Relaxed crystal structures

Hf8Ti15RuO48 (P1), relaxed in r2SCAN:
{"group": "P1", "cell": {"a": 9.806, "b": 9.899, "c": 9.82, "alpha": 70.44, "beta": 94.14, "gamma": 70.32}, "sites": [["Hf", "1a", 0, 0, 0], ["Hf", "1a", 0.6648, 0.4383, 0.4218], ["Hf", "1a", 0.2949, -0.0613, 0.7952], ["Hf", "1a", 0.8709, 0.5004, 0.1283], ["Hf", "1a", 0.4973, 0.0018, 0.4982], ["Hf", "1a", 0.1634, 0.4409, 0.9208], ["Hf", "1a", 0.794, -0.0606, 0.2945], ["Hf", "1a", 0.3687, 0.5013, 0.6268], ["Ru", "1a", 0.824, 0.7923, 0.8233], ["Ti", "1a", 0.6976, 0.1417, 0.7082], ["Ti", "1a", 0.4661, 0.3001, 0.2137], ["Ti", "1a", 0.3287, 0.6522, 0.0897], ["Ti", "1a", 0.0876, 0.8011, 0.5985], ["Ti", "1a", 0.9605, 0.1529, 0.4567], ["Ti", "1a", 0.7035, 0.2861, 0.9653], ["Ti", "1a", 0.5766, 0.6374, 0.8257], ["Ti", "1a", 0.3344, 0.7866, 0.3317], ["Ti", "1a", 0.1968, 0.1401, 0.207], ["Ti", "1a", 0.9675, 0.2994, 0.7144], ["Ti", "1a", 0.8287, 0.652, 0.5863], ["Ti", "1a", 0.5873, 0.8005, 0.1005], ["Ti", "1a", 0.4598, 0.1535, 0.9569], ["Ti", "1a", 0.2026, 0.2869, 0.4642], ["Ti", "1a", 0.0782, 0.6396, 0.3244], ["O", "1a", 0.8741, 0.9498, 0.8578], ["O", "1a", 0.6504, -0.0058, 0.6666], ["O", "1a", 0.8167, 0.2088, 0.5763], ["O", "1a", 0.7208, 0.7304, 0.9872], ["O", "1a", 0.9808, 0.6069, 0.9599], ["O", "1a", 0.5475, 0.3272, 0.5824], ["O", "1a", 0.5119, 0.4477, 0.2531], ["O", "1a", 0.2902, 0.4898, 0.064], ["O", "1a", 0.4471, 0.707, 0.9441], ["O", "1a", 0.3466, 0.2308, 0.3447], ["O", "1a", 0.6158, 0.1116, 0.3402], ["O", "1a", 0.1799, 0.8301, 0.9605], ["O", "1a", 0.1249, 0.9498, 0.6434], ["O", "1a", 0.9375, -0.0109, 0.4195], ["O", "1a", 0.1204, 0.1664, 0.3687], ["O", "1a", 0.9248, 0.775, 0.6644], ["O", "1a", 0.2152, 0.6107, 0.7463], ["O", "1a", 0.83, 0.3284, 0.3081], ["O", "1a", 0.7275, 0.4515, 1.0004], ["O", "1a", 0.5401, 0.4906, 0.7783], ["O", "1a", 0.7439, 0.6614, 0.7539], ["O", "1a", 0.5424, 0.2753, 0.0519], ["O", "1a", 0.8326, 0.1109, 0.1145], ["O", "1a", 0.4548, 0.8282, 0.6769], ["O", "1a", 0.3714, 0.9498, 0.3585], ["O", "1a", 0.1512, -0.0081, 0.1683], ["O", "1a", 0.3161, 0.2098, 0.076], ["O", "1a", 0.214, 0.7305, 0.4754], ["O", "1a", 0.4831, 0.6094, 0.4614], ["O", "1a", 0.0473, 0.3277, 0.0816], ["O", "1a", 1.0133, 0.4483, 0.7511], ["O", "1a", 0.7896, 0.4885, 0.5658], ["O", "1a", 0.9429, 0.7069, 0.4409], ["O", "1a", 0.8472, 0.2289, 0.8449], ["O", "1a", 0.1174, 0.1121, 0.8405], ["O", "1a", 0.6774, 0.8291, 0.4624], ["O", "1a", 0.6238, 0.95, 0.1446], ["O", "1a", 0.4366, -0.0124, 0.9228], ["O", "1a", 0.6212, 0.1648, 0.8705], ["O", "1a", 0.4234, 0.7732, 0.1725], ["O", "1a", 0.7106, 0.6097, 0.2499], ["O", "1a", 0.3311, 0.3286, 0.8069], ["O", "1a", 0.2285, 0.4507, 0.4999], ["O", "1a", 0.0403, 0.4913, 0.2788], ["O", "1a", 0.2397, 0.6659, 0.2487], ["O", "1a", 0.0423, 0.2755, 0.5519], ["O", "1a", 0.3324, 0.1105, 0.6137], ["O", "1a", 0.9531, 0.8296, 0.1762]]}

HfTi2O6 (P21/c), no spin, relaxed in r2SCAN:
{"group": "P2_1/c", "cell": {"a": 6.675, "b": 7.176, "c": 9.89, "beta": 119.47}, "sites": [["Hf", "4e", 0.0448, 0.1218, 0.2815], ["Ti", "4e", 0.3614, 0.6317, 0.0803], ["Ti", "4e", 0.3751, 0.1176, 0.0672], ["O", "4e", 0.0859, 0.6546, 0.8917], ["O", "4e", 0.0964, 0.0976, 0.8903], ["O", "4e", 0.2771, 0.6391, 0.2286], ["O", "4e", 0.3128, 0.107, 0.2308], ["O", "4e", 0.3501, 0.119, 0.5112], ["O", "4e", 0.4467, 0.6305, 0.554]]}

Hf7Ti16IrO48 (P1), relaxed in r2SCAN:
{"group": "P1", "cell": {"a": 9.779, "b": 9.856, "c": 9.762, "alpha": 70.86, "beta": 94.56, "gamma": 70.96}, "sites": [["Ir", "1a", -0.0043, 0.9975, -0.0051], ["Hf", "1a", 0.6071, 0.5315, 0.3492], ["Hf", "1a", 0.2722, -0.0351, 0.7725], ["Hf", "1a", 0.8986, 0.4687, 0.1414], ["Hf", "1a", 0.4807, 0.0303, 0.4827], ["Hf", "1a", 0.1008, 0.534, 0.8498], ["Hf", "1a", 0.77, -0.0336, 0.2711], ["Hf", "1a", 0.3938, 0.4699, 0.6444], ["Ti", "1a", 0.8086, 0.8254, 0.8141], ["Ti", "1a", 0.6829, 0.1816, 0.676], ["Ti", "1a", 0.4457, 0.3118, 0.1848], ["Ti", "1a", 0.3092, 0.6623, 0.0623], ["Ti", "1a", 0.0689, 0.8305, 0.562], ["Ti", "1a", 0.9373, 0.1826, 0.4388], ["Ti", "1a", 0.6925, 0.328, 0.9387], ["Ti", "1a", 0.5669, 0.6809, 0.8087], ["Ti", "1a", 0.3135, 0.8145, 0.3181], ["Ti", "1a", 0.1809, 0.1671, 0.1728], ["Ti", "1a", 0.9319, 0.3154, 0.6869], ["Ti", "1a", 0.8056, 0.6701, 0.5595], ["Ti", "1a", 0.5707, 0.8294, 0.0623], ["Ti", "1a", 0.4293, 0.1848, 0.9388], ["Ti", "1a", 0.1902, 0.324, 0.447], ["Ti", "1a", 0.0732, 0.6742, 0.3141], ["O", "1a", 0.8441, 0.9853, 0.8562], ["O", "1a", 0.6498, 0.0213, 0.6365], ["O", "1a", 0.8448, 0.1923, 0.5934], ["O", "1a", 0.649, 0.8098, 0.9007], ["O", "1a", 0.9371, 0.6433, 0.962], ["O", "1a", 0.556, 0.3595, 0.523], ["O", "1a", 0.4831, 0.4784, 0.2056], ["O", "1a", 0.2596, 0.5164, 0.0213], ["O", "1a", 0.4247, 0.7401, 0.9296], ["O", "1a", 0.3327, 0.2597, 0.335], ["O", "1a", 0.5963, 0.1376, 0.3141], ["O", "1a", 0.1591, 0.8521, 0.9336], ["O", "1a", 0.1161, 0.9774, 0.6043], ["O", "1a", 0.9027, 0.0214, 0.4025], ["O", "1a", 0.0632, 0.2384, 0.3007], ["O", "1a", 0.9464, 0.7639, 0.691], ["O", "1a", 0.2149, 0.6421, 0.6911], ["O", "1a", 0.79, 0.3597, 0.3071], ["O", "1a", 0.7305, 0.479, 0.9866], ["O", "1a", 0.5234, 0.5252, 0.7765], ["O", "1a", 0.7219, 0.6979, 0.7166], ["O", "1a", 0.5376, 0.293, 0.027], ["O", "1a", 0.8303, 0.1385, 0.0683], ["O", "1a", 0.4344, 0.8602, 0.6603], ["O", "1a", 0.3357, 0.9817, 0.3509], ["O", "1a", 0.148, 0.0098, 0.1329], ["O", "1a", 0.3441, 0.1952, 0.103], ["O", "1a", 0.1549, 0.7984, 0.407], ["O", "1a", 0.442, 0.6381, 0.4669], ["O", "1a", 0.0564, 0.3562, 0.028], ["O", "1a", 0.9747, 0.479, 0.7118], ["O", "1a", 0.7615, 0.5255, 0.5103], ["O", "1a", 0.9237, 0.7405, 0.4249], ["O", "1a", 0.7717, 0.3058, 0.7771], ["O", "1a", 0.0643, 0.1328, 0.8298], ["O", "1a", 0.6565, 0.8586, 0.4302], ["O", "1a", 0.6181, 0.978, 0.1011], ["O", "1a", 0.3888, 0.0208, 0.9163], ["O", "1a", 0.539, 0.2409, 0.7895], ["O", "1a", 0.4551, 0.7576, 0.1983], ["O", "1a", 0.7208, 0.6428, 0.1857], ["O", "1a", 0.2789, 0.3605, 0.8135], ["O", "1a", 0.2251, 0.4782, 0.492], ["O", "1a", 0.0391, 0.5171, 0.2729], ["O", "1a", 0.2288, 0.6896, 0.2215], ["O", "1a", 0.0348, 0.2951, 0.5338], ["O", "1a", 0.3181, 0.1398, 0.5987], ["O", "1a", 0.9417, 0.8577, 0.1607]]}

AuHf8Ti15O48 (Cm), relaxed in r2SCAN:
{"group": "Cm", "cell": {"a": 13.284, "b": 14.517, "c": 9.868, "beta": 119.11}, "sites": [["Au", "2a", 0, 0, 0], ["Hf", "2a", 0.2099, 0, 0.8461], ["Hf", "2a", 0.7052, 0, 0.8471], ["Hf", "4b", 0.1662, 0.2496, 0.7815], ["Hf", "4b", 0.2047, 0.1259, 0.3496], ["Hf", "4b", 0.206, 0.3741, 0.3514], ["Ti", "2a", 0.3839, 0, 0.6446], ["Ti", "2a", 0.5097, 0, 0.0017], ["Ti", "2a", 0.8855, 0, 0.6414], ["Ti", "4b", 0.0011, 0.3783, 0.4885], ["Ti", "4b", 0.0016, 0.1224, 0.4883], ["Ti", "4b", 0.0089, 0.2538, 0.0128], ["Ti", "4b", 0.3719, 0.3699, 0.1349], ["Ti", "4b", 0.3727, 0.128, 0.1344], ["Ti", "4b", 0.3769, 0.2497, 0.6563], ["O", "2a", 0.0439, 0, 0.8136], ["O", "2a", 0.1463, 0, 0.1937], ["O", "2a", 0.2365, 0, 0.4694], ["O", "2a", 0.3414, 0, 0.7934], ["O", "2a", 0.3615, 0, 0.0762], ["O", "2a", 0.4671, 0, 0.5138], ["O", "2a", 0.5472, 0, 0.841], ["O", "2a", 0.6448, 0, 0.1838], ["O", "2a", 0.7347, 0, 0.4706], ["O", "2a", 0.844, 0, 0.8], ["O", "2a", 0.8498, 0, 0.0803], ["O", "2a", 0.9641, 0, 0.5085], ["O", "4b", 0.0106, 0.2503, 0.5554], ["O", "4b", 0.0337, 0.2506, 0.8382], ["O", "4b", 0.0419, 0.1182, 0.3364], ["O", "4b", 0.0426, 0.3827, 0.3378], ["O", "4b", 0.1395, 0.1119, 0.6718], ["O", "4b", 0.139, 0.389, 0.6751], ["O", "4b", 0.1451, 0.2538, 0.1886], ["O", "4b", 0.2269, 0.2498, 0.4724], ["O", "4b", 0.2337, 0.1384, 0.9545], ["O", "4b", 0.2339, 0.3586, 0.9548], ["O", "4b", 0.327, 0.2485, 0.7943], ["O", "4b", 0.3361, 0.1318, 0.2945], ["O", "4b", 0.3366, 0.3664, 0.2951], ["O", "4b", 0.3765, 0.3717, 0.5821], ["O", "4b", 0.3776, 0.1278, 0.5841], ["O", "4b", 0.4122, 0.2488, 0.1254], ["O", "4b", 0.4753, 0.1213, 0.0249], ["O", "4b", 0.4783, 0.3702, 0.0281]]}

Hf8Ti15OsO48 (P1), relaxed in r2SCAN:
{"group": "P1", "cell": {"a": 9.803, "b": 9.908, "c": 9.828, "alpha": 70.43, "beta": 94.09, "gamma": 70.29}, "sites": [["Hf", "1a", 0, 0, 0], ["Hf", "1a", 0.6641, 0.4373, 0.4217], ["Hf", "1a", 0.2951, -0.0619, 0.7955], ["Hf", "1a", 0.8711, 0.4981, 0.1295], ["Hf", "1a", 0.4965, 0.0014, 0.4979], ["Hf", "1a", 0.1628, 0.4401, 0.9216], ["Hf", "1a", 0.7939, -0.0609, 0.2946], ["Hf", "1a", 0.3672, 0.5004, 0.6268], ["Os", "1a", 0.8224, 0.7926, 0.8226], ["Ti", "1a", 0.6974, 0.1421, 0.7086], ["Ti", "1a", 0.4655, 0.2994, 0.2137], ["Ti", "1a", 0.3288, 0.6516, 0.0897], ["Ti", "1a", 0.0874, 0.8008, 0.5986], ["Ti", "1a", 0.9604, 0.1518, 0.4571], ["Ti", "1a", 0.7032, 0.2856, 0.9657], ["Ti", "1a", 0.5754, 0.6361, 0.8246], ["Ti", "1a", 0.334, 0.7856, 0.3318], ["Ti", "1a", 0.1968, 0.1388, 0.2076], ["Ti", "1a", 0.9675, 0.2989, 0.7147], ["Ti", "1a", 0.828, 0.651, 0.5851], ["Ti", "1a", 0.5876, 0.7997, 0.1018], ["Ti", "1a", 0.4596, 0.1527, 0.9574], ["Ti", "1a", 0.2021, 0.2862, 0.4645], ["Ti", "1a", 0.0778, 0.6391, 0.324], ["O", "1a", 0.8747, 0.95, 0.8586], ["O", "1a", 0.6508, -0.0065, 0.6666], ["O", "1a", 0.816, 0.2082, 0.5761], ["O", "1a", 0.7244, 0.7309, 0.9911], ["O", "1a", 0.9806, 0.6045, 0.9599], ["O", "1a", 0.5468, 0.3261, 0.5831], ["O", "1a", 0.5114, 0.4466, 0.2534], ["O", "1a", 0.2901, 0.4894, 0.0637], ["O", "1a", 0.448, 0.7064, 0.9442], ["O", "1a", 0.3461, 0.23, 0.3449], ["O", "1a", 0.6154, 0.111, 0.3404], ["O", "1a", 0.1804, 0.8297, 0.9607], ["O", "1a", 0.1247, 0.9493, 0.644], ["O", "1a", 0.9377, -0.0114, 0.4191], ["O", "1a", 0.1202, 0.1657, 0.3691], ["O", "1a", 0.9232, 0.7762, 0.6622], ["O", "1a", 0.2142, 0.6097, 0.7464], ["O", "1a", 0.8298, 0.327, 0.3083], ["O", "1a", 0.7261, 0.452, 1.0001], ["O", "1a", 0.539, 0.4895, 0.778], ["O", "1a", 0.7442, 0.6594, 0.7548], ["O", "1a", 0.5422, 0.2747, 0.0522], ["O", "1a", 0.8325, 0.1106, 0.1146], ["O", "1a", 0.4544, 0.8277, 0.6766], ["O", "1a", 0.3712, 0.9485, 0.3592], ["O", "1a", 0.1514, -0.0093, 0.1689], ["O", "1a", 0.316, 0.2092, 0.0768], ["O", "1a", 0.2129, 0.7294, 0.4752], ["O", "1a", 0.4823, 0.6081, 0.4617], ["O", "1a", 0.0467, 0.3256, 0.0823], ["O", "1a", 1.0129, 0.4481, 0.7507], ["O", "1a", 0.7889, 0.4876, 0.566], ["O", "1a", 0.9414, 0.706, 0.4398], ["O", "1a", 0.8465, 0.229, 0.8447], ["O", "1a", 0.1174, 0.1118, 0.8408], ["O", "1a", 0.6765, 0.8285, 0.4631], ["O", "1a", 0.6234, 0.9496, 0.1457], ["O", "1a", 0.4372, -0.0136, 0.9234], ["O", "1a", 0.621, 0.1643, 0.8712], ["O", "1a", 0.4231, 0.7722, 0.1729], ["O", "1a", 0.7097, 0.6079, 0.2509], ["O", "1a", 0.3306, 0.3274, 0.8074], ["O", "1a", 0.2277, 0.4499, 0.4998], ["O", "1a", 0.04, 0.4905, 0.2787], ["O", "1a", 0.2396, 0.6648, 0.2486], ["O", "1a", 0.0418, 0.2749, 0.5521], ["O", "1a", 0.3322, 0.1099, 0.6139], ["O", "1a", 0.9533, 0.8295, 0.1764]]}

RhHf7Ti16O48 (P1), relaxed in r2SCAN:
{"group": "P1", "cell": {"a": 9.773, "b": 9.859, "c": 9.758, "alpha": 70.79, "beta": 94.48, "gamma": 70.93}, "sites": [["Rh", "1a", -0.0045, 0.9968, -0.0057], ["Hf", "1a", 0.6072, 0.5314, 0.3493], ["Hf", "1a", 0.2702, -0.0344, 0.774], ["Hf", "1a", 0.8987, 0.4685, 0.1415], ["Hf", "1a", 0.4811, 0.0296, 0.4827], ["Hf", "1a", 0.1007, 0.5337, 0.8493], ["Hf", "1a", 0.7717, -0.0322, 0.2685], ["Hf", "1a", 0.3941, 0.4698, 0.6446], ["Ti", "1a", 0.8087, 0.8251, 0.8138], ["Ti", "1a", 0.6832, 0.181, 0.6767], ["Ti", "1a", 0.446, 0.3114, 0.1851], ["Ti", "1a", 0.3088, 0.6615, 0.0622], ["Ti", "1a", 0.0693, 0.8307, 0.5619], ["Ti", "1a", 0.9376, 0.1825, 0.4389], ["Ti", "1a", 0.6929, 0.3279, 0.9395], ["Ti", "1a", 0.5662, 0.6816, 0.808], ["Ti", "1a", 0.3134, 0.8148, 0.3176], ["Ti", "1a", 0.18, 0.1664, 0.1718], ["Ti", "1a", 0.932, 0.3155, 0.6869], ["Ti", "1a", 0.8049, 0.6712, 0.5583], ["Ti", "1a", 0.571, 0.8294, 0.0623], ["Ti", "1a", 0.4291, 0.1846, 0.9391], ["Ti", "1a", 0.191, 0.3233, 0.4476], ["Ti", "1a", 0.0739, 0.6732, 0.3141], ["O", "1a", 0.8443, 0.9851, 0.8558], ["O", "1a", 0.6498, 0.0214, 0.6364], ["O", "1a", 0.845, 0.1924, 0.5939], ["O", "1a", 0.6487, 0.8097, 0.9003], ["O", "1a", 0.9371, 0.6431, 0.9618], ["O", "1a", 0.5566, 0.3595, 0.5235], ["O", "1a", 0.483, 0.4784, 0.2055], ["O", "1a", 0.2592, 0.5159, 0.0213], ["O", "1a", 0.4237, 0.7404, 0.9294], ["O", "1a", 0.334, 0.2592, 0.3362], ["O", "1a", 0.5971, 0.1376, 0.3133], ["O", "1a", 0.1576, 0.8508, 0.9334], ["O", "1a", 0.1163, 0.9775, 0.6042], ["O", "1a", 0.903, 0.0211, 0.4032], ["O", "1a", 0.0634, 0.2381, 0.3003], ["O", "1a", 0.9462, 0.7637, 0.6901], ["O", "1a", 0.2152, 0.6421, 0.691], ["O", "1a", 0.79, 0.3595, 0.3073], ["O", "1a", 0.7306, 0.4787, 0.9871], ["O", "1a", 0.5241, 0.5248, 0.7765], ["O", "1a", 0.7219, 0.698, 0.7165], ["O", "1a", 0.5368, 0.2935, 0.0263], ["O", "1a", 0.8291, 0.138, 0.0715], ["O", "1a", 0.4339, 0.8605, 0.66], ["O", "1a", 0.335, 0.982, 0.3505], ["O", "1a", 0.148, 0.009, 0.1323], ["O", "1a", 0.3438, 0.195, 0.1034], ["O", "1a", 0.1544, 0.7985, 0.4065], ["O", "1a", 0.4416, 0.6382, 0.4669], ["O", "1a", 0.0558, 0.356, 0.0271], ["O", "1a", 0.9747, 0.479, 0.7112], ["O", "1a", 0.7612, 0.5254, 0.5106], ["O", "1a", 0.923, 0.7409, 0.4229], ["O", "1a", 0.7735, 0.3035, 0.7793], ["O", "1a", 0.0659, 0.1322, 0.8288], ["O", "1a", 0.6561, 0.859, 0.4298], ["O", "1a", 0.6184, 0.978, 0.1006], ["O", "1a", 0.3887, 0.0205, 0.917], ["O", "1a", 0.539, 0.2405, 0.7896], ["O", "1a", 0.4557, 0.7577, 0.1986], ["O", "1a", 0.7213, 0.6426, 0.1857], ["O", "1a", 0.2787, 0.3603, 0.8133], ["O", "1a", 0.2251, 0.4784, 0.4919], ["O", "1a", 0.0399, 0.5166, 0.2725], ["O", "1a", 0.2294, 0.6895, 0.2215], ["O", "1a", 0.0344, 0.2954, 0.5332], ["O", "1a", 0.3177, 0.1397, 0.5996], ["O", "1a", 0.9429, 0.857, 0.1592]]}

Hf8Ti15TaO48 (Cm), relaxed in r2SCAN:
{"group": "Cm", "cell": {"a": 13.275, "b": 14.473, "c": 9.881, "beta": 119.04}, "sites": [["Hf", "2a", 0, 0, 0], ["Hf", "2a", 0.4987, 0, 0.0067], ["Hf", "4b", 0.0007, 0.3718, 0.5032], ["Hf", "4b", 0.0368, 0.1282, 0.5754], ["Hf", "4b", 0.0412, 0.2496, 0.0688], ["Ti", "2a", 0.2077, 0, 0.869], ["Ti", "2a", 0.3259, 0, 0.2146], ["Ti", "2a", 0.6954, 0, 0.854], ["Ti", "4b", 0.2041, 0.1213, 0.3609], ["Ti", "4b", 0.2041, 0.3767, 0.3626], ["Ti", "4b", 0.2099, 0.256, 0.8557], ["Ti", "4b", 0.3316, 0.1278, 0.7146], ["Ti", "4b", 0.3338, 0.3716, 0.714], ["Ti", "4b", 0.3349, 0.2516, 0.207], ["Ta", "2a", 0.8334, 0, 0.223], ["O", "2a", 0.0556, 0, 0.6895], ["O", "2a", 0.1641, 0, 0.0208], ["O", "2a", 0.2416, 0, 0.3414], ["O", "2a", 0.3363, 0, 0.7798], ["O", "2a", 0.3641, 0, 0.0558], ["O", "2a", 0.4754, 0, 0.3914], ["O", "2a", 0.5624, 0, 0.675], ["O", "2a", 0.6585, 0, 0.0125], ["O", "2a", 0.7409, 0, 0.3483], ["O", "2a", 0.8492, 0, 0.7717], ["O", "2a", 0.8726, 0, 0.0632], ["O", "2a", 0.9732, 0, 0.4058], ["O", "4b", 0.0663, 0.3884, 0.1799], ["O", "4b", 0.0673, 0.262, 0.6795], ["O", "4b", 0.0686, 0.1111, 0.174], ["O", "4b", 0.1653, 0.1158, 0.5144], ["O", "4b", 0.1646, 0.378, 0.5175], ["O", "4b", 0.1746, 0.2471, 0.0166], ["O", "4b", 0.1935, 0.2486, 0.2979], ["O", "4b", 0.2018, 0.1252, 0.7983], ["O", "4b", 0.2379, 0.3798, 0.835], ["O", "4b", 0.298, 0.249, 0.7339], ["O", "4b", 0.3011, 0.3727, 0.2394], ["O", "4b", 0.3347, 0.13, 0.277], ["O", "4b", 0.37, 0.1305, 0.5606], ["O", "4b", 0.3721, 0.3651, 0.5564], ["O", "4b", 0.3802, 0.2484, 0.0601], ["O", "4b", 0.4701, 0.1368, 0.8976], ["O", "4b", 0.4739, 0.36, 0.8935], ["O", "4b", 0.4749, 0.2615, 0.3959]]}

AgHf8Ti15O48 (Cm), relaxed in r2SCAN:
{"group": "Cm", "cell": {"a": 13.282, "b": 14.506, "c": 9.886, "beta": 119.32}, "sites": [["Ag", "2a", 0, 0, 0], ["Hf", "2a", 0.2109, 0, 0.8611], ["Hf", "2a", 0.7041, 0, 0.8595], ["Hf", "4b", 0.1646, 0.2489, 0.7963], ["Hf", "4b", 0.1685, 0.1317, 0.2975], ["Hf", "4b", 0.2, 0.3734, 0.3607], ["Ti", "2a", 0.366, 0, 0.6347], ["Ti", "2a", 0.5068, 0, 0.0053], ["Ti", "2a", 0.8774, 0, 0.6472], ["Ti", "4b", 0.3705, 0.1282, 0.1526], ["Ti", "4b", 0.3704, 0.3715, 0.1514], ["Ti", "4b", 0.3715, 0.2454, 0.6575], ["Ti", "4b", 0.4941, 0.2415, 0.0079], ["Ti", "4b", 0.4976, 0.1216, 0.5055], ["Ti", "4b", 0.4987, 0.3778, 0.5051], ["O", "2a", 0.0399, 0, 0.819], ["O", "2a", 0.1515, 0, 0.1809], ["O", "2a", 0.2318, 0, 0.4556], ["O", "2a", 0.3355, 0, 0.7992], ["O", "2a", 0.3556, 0, 0.0941], ["O", "2a", 0.4608, 0, 0.5149], ["O", "2a", 0.5512, 0, 0.8587], ["O", "2a", 0.6387, 0, 0.1951], ["O", "2a", 0.7271, 0, 0.4802], ["O", "2a", 0.8419, 0, 0.8092], ["O", "2a", 0.8566, 0, 0.0902], ["O", "2a", 0.9598, 0, 0.5219], ["O", "4b", 0.0038, 0.1302, 0.0732], ["O", "4b", 0.0074, 0.2488, 0.5695], ["O", "4b", 0.0312, 0.2464, 0.8498], ["O", "4b", 0.0369, 0.1167, 0.3515], ["O", "4b", 0.0373, 0.3782, 0.3489], ["O", "4b", 0.1364, 0.2643, 0.1876], ["O", "4b", 0.1369, 0.1119, 0.6862], ["O", "4b", 0.1381, 0.3886, 0.6848], ["O", "4b", 0.2278, 0.2403, 0.4707], ["O", "4b", 0.2313, 0.1389, 0.9681], ["O", "4b", 0.2341, 0.3604, 0.9655], ["O", "4b", 0.3258, 0.2501, 0.8044], ["O", "4b", 0.3292, 0.1358, 0.3067], ["O", "4b", 0.3317, 0.3685, 0.3044], ["O", "4b", 0.3687, 0.3711, 0.588], ["O", "4b", 0.4004, 0.1259, 0.6247], ["O", "4b", 0.4061, 0.2502, 0.1312], ["O", "4b", 0.4664, 0.1196, 0.0301]]}
